Relaxed structures: P42/ncm AuBr(001) on I-42d CuInSe2(110)

8 cells of AuBr(001) on 3 of CuInSe2(110), with [1-10] along [001]; the film is strained by +3.7% and −1.9% in the plane and −0.6% along its normal. The learned potential PET-MAD placed the film on the substrate, for up to three pairs of terminations. DFT then relaxed up to 6 Å on each side of the interface, with the rest of the substrate held and the rest of the film rigid, and the same atoms of each slab alone.

The interface (48 Au, 48 Br, 33 Cu, 33 In and 66 Se atoms), relaxed in r2SCAN+rVV10:
228
Lattice="-9.4933 6.689 0 -2.323 -13.3781 0 0 0 53.76" pbc="T T F"
Se -9.264 -5.762 6.741
Se -2.161 -5.762 6.741
Se -4.551 0.927 6.741
Se -4.711 -9.3 6.908
Se -7.101 -2.611 6.908
Se -9.491 4.078 6.908
In -11.335 -6.863 7.612
In -4.231 -6.863 7.612
Cu -9.149 -3.615 7.629
Cu -2.046 -3.615 7.629
In -6.622 -0.174 7.612
Cu -4.436 3.074 7.629
Cu -8.508 -6.563 8.85
Cu -1.404 -6.563 8.85
Cu -3.794 0.126 8.85
Se -8.233 -9.035 8.953
Se -10.623 -2.346 8.953
Se -3.52 -2.346 8.953
In -3.51 -10.113 9.054
In -5.9 -3.424 9.054
In -8.29 3.265 9.054
Se -6.084 -6 9.185
Se -8.474 0.689 9.185
Se -1.371 0.689 9.185
Se -9.532 -5.927 10.954
Se -2.429 -5.927 10.954
Se -4.819 0.762 10.954
In -7.067 -10.001 11.077
Cu -4.722 -6.695 11.06
In -9.457 -3.312 11.077
In -2.354 -3.312 11.077
Cu -7.112 -0.006 11.06
Cu -0.009 -0.006 11.06
Se -4.625 -9.105 11.211
Se -7.015 -2.416 11.211
Se -9.405 4.273 11.211
Se -3.438 -12.441 13.002
Se -5.829 -5.752 13.002
Se -8.219 0.937 13.002
Cu -3.518 -10.033 13.125
In -8.265 -6.689 13.125
In -1.162 -6.689 13.125
Cu -5.908 -3.344 13.125
In -3.552 0 13.125
Cu -8.298 3.345 13.125
Se -10.718 -2.609 13.249
Se -3.614 -2.609 13.249
Se -6.004 4.08 13.249
Se -4.776 -9.298 15.047
Se -7.166 -2.609 15.047
Se -9.556 4.08 15.047
In -4.713 -6.689 15.171
Cu -9.46 -3.344 15.171
Cu -2.357 -3.344 15.171
In -7.103 0 15.171
In 0 0 15.171
Cu -4.747 3.345 15.171
Se -9.38 -5.752 15.294
Se -2.277 -5.752 15.294
Se -4.667 0.937 15.294
Se -8.185 -9.096 17.093
Se -10.575 -2.407 17.093
Se -3.472 -2.407 17.093
In -3.518 -10.033 17.216
Cu -8.265 -6.689 17.216
Cu -1.162 -6.689 17.216
In -5.908 -3.344 17.216
Cu -3.552 0 17.216
In -8.298 3.345 17.216
Se -5.971 -5.954 17.34
Se -8.361 0.735 17.34
Se -1.258 0.735 17.34
Se -9.523 -5.954 19.139
Se -2.419 -5.954 19.139
Se -4.809 0.735 19.139
Cu -4.713 -6.689 19.262
In -9.46 -3.344 19.262
In -2.357 -3.344 19.262
Cu -7.103 0 19.262
Cu 0 0 19.262
In -4.747 3.345 19.262
Se -4.634 -9.096 19.386
Se -7.024 -2.407 19.386
Se -9.414 4.282 19.386
Se -3.438 -12.441 21.184
Se -5.829 -5.752 21.184
Se -8.219 0.937 21.184
Cu -3.518 -10.033 21.308
In -8.265 -6.689 21.308
In -1.162 -6.689 21.308
Cu -5.908 -3.344 21.308
In -3.552 0 21.308
Cu -8.298 3.345 21.308
Se -10.718 -2.609 21.431
Se -3.614 -2.609 21.431
Se -6.004 4.08 21.431
Se -4.768 -9.303 23.222
Se -7.163 -2.616 23.219
Se -9.556 4.078 23.213
Cu -7.072 -10.018 23.373
In -4.741 -6.698 23.353
Cu -9.466 -3.328 23.373
Cu -2.363 -3.33 23.377
In -7.126 -0.01 23.353
In -0.026 -0.007 23.355
Se -2.307 -5.751 23.478
Se -9.405 -5.746 23.479
Se -4.693 0.943 23.476
Se -8.189 -8.977 25.242
Se -3.482 -2.292 25.248
Se -10.562 -2.314 25.269
In -3.462 -10.004 25.386
In -5.857 -3.327 25.379
In -8.246 3.371 25.373
Se -6.029 -5.937 25.497
Se -8.464 0.765 25.462
Se -1.339 0.769 25.482
Cu -8.428 -6.524 25.563
Cu -1.356 -6.548 25.563
Cu -3.726 0.159 25.565
Cu -11.481 -6.861 26.82
Cu -6.843 -0.231 26.821
Cu -4.368 -6.911 26.851
In -9.162 -3.743 26.908
In -2.084 -3.721 26.879
In -4.471 3.001 26.903
Se -7.001 -2.475 27.546
Se -9.433 4.26 27.496
Se -4.61 -9.165 27.553
Se -4.842 0.632 27.599
Se -9.459 -6.111 27.656
Se -2.359 -6.082 27.655
Br -6.683 -9.008 30.511
Br -7.231 -4.864 30.542
Br -3.146 -3.984 30.539
Br -7.863 -0.624 30.531
Br -2.489 -8.24 30.554
Br -11.459 -5.682 30.566
Br -3.639 0.136 30.688
Br -8.417 3.474 30.659
Au -5.498 -9.844 32.532
Au -7.852 -8.183 32.536
Au -3.676 -7.372 32.542
Au -6.048 -5.685 32.549
Au -1.944 -4.826 32.54
Au -8.418 -4.023 32.543
Au -6.691 -1.483 32.54
Au -9.058 0.173 32.545
Au -3.118 -11.527 32.582
Au -10.235 -6.502 32.555
Au -4.301 -3.146 32.562
Au -10.802 -2.362 32.565
Au -2.483 -0.691 32.697
Au -4.86 0.979 32.663
Au -7.241 2.651 32.662
Au -9.604 4.318 32.66
Br -9.012 -7.327 34.539
Br -4.856 -6.521 34.541
Br -5.52 -2.334 34.548
Br -10.263 0.995 34.536
Br -4.309 -10.643 34.552
Br -9.598 -3.191 34.551
Br -1.286 -1.544 34.672
Br -6.057 1.816 34.653
Br -6.638 -9.03 36.843
Br -2.498 -8.194 36.843
Br -11.385 -5.686 36.843
Br -7.244 -4.849 36.843
Br -3.103 -4.013 36.843
Br -7.85 -0.669 36.843
Br -3.709 0.167 36.843
Br -8.456 3.512 36.843
Au -3.378 -9.447 38.785
Au -5.749 -7.772 38.774
Au -1.608 -6.936 38.774
Au -8.124 -6.103 38.785
Au -3.984 -5.267 38.785
Au -10.495 -4.427 38.774
Au -6.355 -3.591 38.774
Au -2.214 -2.755 38.774
Au -8.73 -1.922 38.785
Au -4.59 -1.086 38.785
Au -0.449 -0.25 38.785
Au -6.961 0.589 38.774
Au -2.82 1.425 38.774
Au -9.336 2.258 38.785
Au -5.196 3.095 38.785
Au -7.566 4.77 38.774
Br -4.264 -10.703 40.719
Br -9.011 -7.359 40.719
Br -4.87 -6.523 40.719
Br -9.617 -3.178 40.719
Br -5.476 -2.342 40.719
Br -1.336 -1.506 40.719
Br -10.223 1.002 40.719
Br -6.082 1.838 40.719
Br -6.632 -9.037 42.996
Br -2.491 -8.201 42.996
Br -11.379 -5.692 42.996
Br -7.238 -4.856 42.996
Br -3.097 -4.02 42.996
Br -7.844 -0.675 42.996
Br -3.703 0.161 42.996
Br -8.45 3.505 42.996
Au -3.074 -11.546 44.997
Au -5.445 -9.873 44.996
Au -7.82 -8.201 44.997
Au -3.679 -7.365 44.997
Au -10.191 -6.529 44.996
Au -6.051 -5.693 44.996
Au -1.91 -4.857 44.996
Au -8.426 -4.021 44.997
Au -4.285 -3.185 44.997
Au -10.797 -2.348 44.996
Au -6.656 -1.512 44.996
Au -2.516 -0.676 44.996
Au -9.032 0.16 44.997
Au -4.891 0.996 44.997
Au -7.262 2.669 44.996
Au -9.638 4.34 44.997
Br -4.263 -10.71 47.005
Br -9.009 -7.365 47.005
Br -4.869 -6.529 47.005
Br -9.615 -3.185 47.005
Br -5.475 -2.349 47.005
Br -1.334 -1.513 47.005
Br -10.221 0.996 47.005
Br -6.08 1.832 47.005

The strained slab of P42/ncm AuBr(001) alone (48 Au and 48 Br atoms), relaxed in r2SCAN+rVV10:
96
Lattice="-9.4933 6.689 0 -2.323 -13.3781 0 0 0 30.24" pbc="T T F"
Br -6.646 -9.032 6.896
Br -2.506 -8.197 6.897
Br -11.394 -5.688 6.895
Br -7.252 -4.852 6.897
Br -3.112 -4.015 6.896
Br -7.857 -0.67 6.897
Br -3.717 0.167 6.896
Br -8.463 3.51 6.897
Au -3.082 -11.54 8.904
Au -5.455 -9.866 8.904
Au -7.827 -8.195 8.904
Au -3.687 -7.359 8.906
Au -10.202 -6.521 8.904
Au -6.061 -5.685 8.905
Au -1.921 -4.849 8.905
Au -8.433 -4.014 8.906
Au -4.293 -3.178 8.905
Au -10.808 -2.341 8.905
Au -6.667 -1.504 8.905
Au -2.527 -0.667 8.903
Au -9.039 0.167 8.905
Au -4.899 1.003 8.905
Au -7.273 2.676 8.904
Au -9.645 4.348 8.905
Br -4.267 -10.701 10.905
Br -9.013 -7.355 10.904
Br -4.872 -6.52 10.907
Br -9.619 -3.175 10.906
Br -5.478 -2.338 10.905
Br -1.339 -1.502 10.905
Br -10.225 1.006 10.905
Br -6.084 1.842 10.905
Br -6.645 -9.022 13.182
Br -2.504 -8.186 13.182
Br -11.391 -5.678 13.182
Br -7.251 -4.842 13.182
Br -3.11 -4.005 13.182
Br -7.857 -0.661 13.182
Br -3.716 0.175 13.182
Br -8.463 3.52 13.182
Au -3.384 -9.44 15.124
Au -5.755 -7.764 15.114
Au -1.614 -6.928 15.114
Au -8.131 -6.095 15.124
Au -3.99 -5.259 15.124
Au -10.502 -4.42 15.114
Au -6.361 -3.583 15.114
Au -2.22 -2.747 15.114
Au -8.737 -1.914 15.124
Au -4.596 -1.078 15.124
Au -0.455 -0.242 15.124
Au -6.967 0.597 15.114
Au -2.826 1.433 15.114
Au -9.343 2.266 15.124
Au -5.202 3.102 15.124
Au -7.573 4.778 15.114
Br -4.271 -10.696 17.059
Br -9.018 -7.351 17.059
Br -4.877 -6.515 17.059
Br -9.623 -3.171 17.059
Br -5.483 -2.334 17.059
Br -1.342 -1.498 17.059
Br -10.229 1.01 17.059
Br -6.089 1.846 17.059
Br -6.638 -9.029 19.335
Br -2.498 -8.193 19.335
Br -11.385 -5.684 19.335
Br -7.244 -4.848 19.335
Br -3.104 -4.012 19.335
Br -7.85 -0.668 19.335
Br -3.71 0.168 19.335
Br -8.456 3.513 19.335
Au -3.08 -11.538 21.336
Au -5.451 -9.866 21.336
Au -7.827 -8.194 21.336
Au -3.686 -7.358 21.336
Au -10.198 -6.521 21.336
Au -6.057 -5.685 21.336
Au -1.916 -4.849 21.336
Au -8.432 -4.013 21.336
Au -4.292 -3.177 21.336
Au -10.803 -2.34 21.336
Au -6.663 -1.504 21.336
Au -2.522 -0.668 21.336
Au -9.038 0.168 21.336
Au -4.898 1.004 21.336
Au -7.269 2.676 21.336
Au -9.644 4.348 21.336
Br -4.269 -10.702 23.345
Br -9.016 -7.358 23.345
Br -4.875 -6.522 23.345
Br -9.622 -3.177 23.345
Br -5.481 -2.341 23.345
Br -1.34 -1.505 23.345
Br -10.228 1.004 23.345
Br -6.087 1.84 23.345
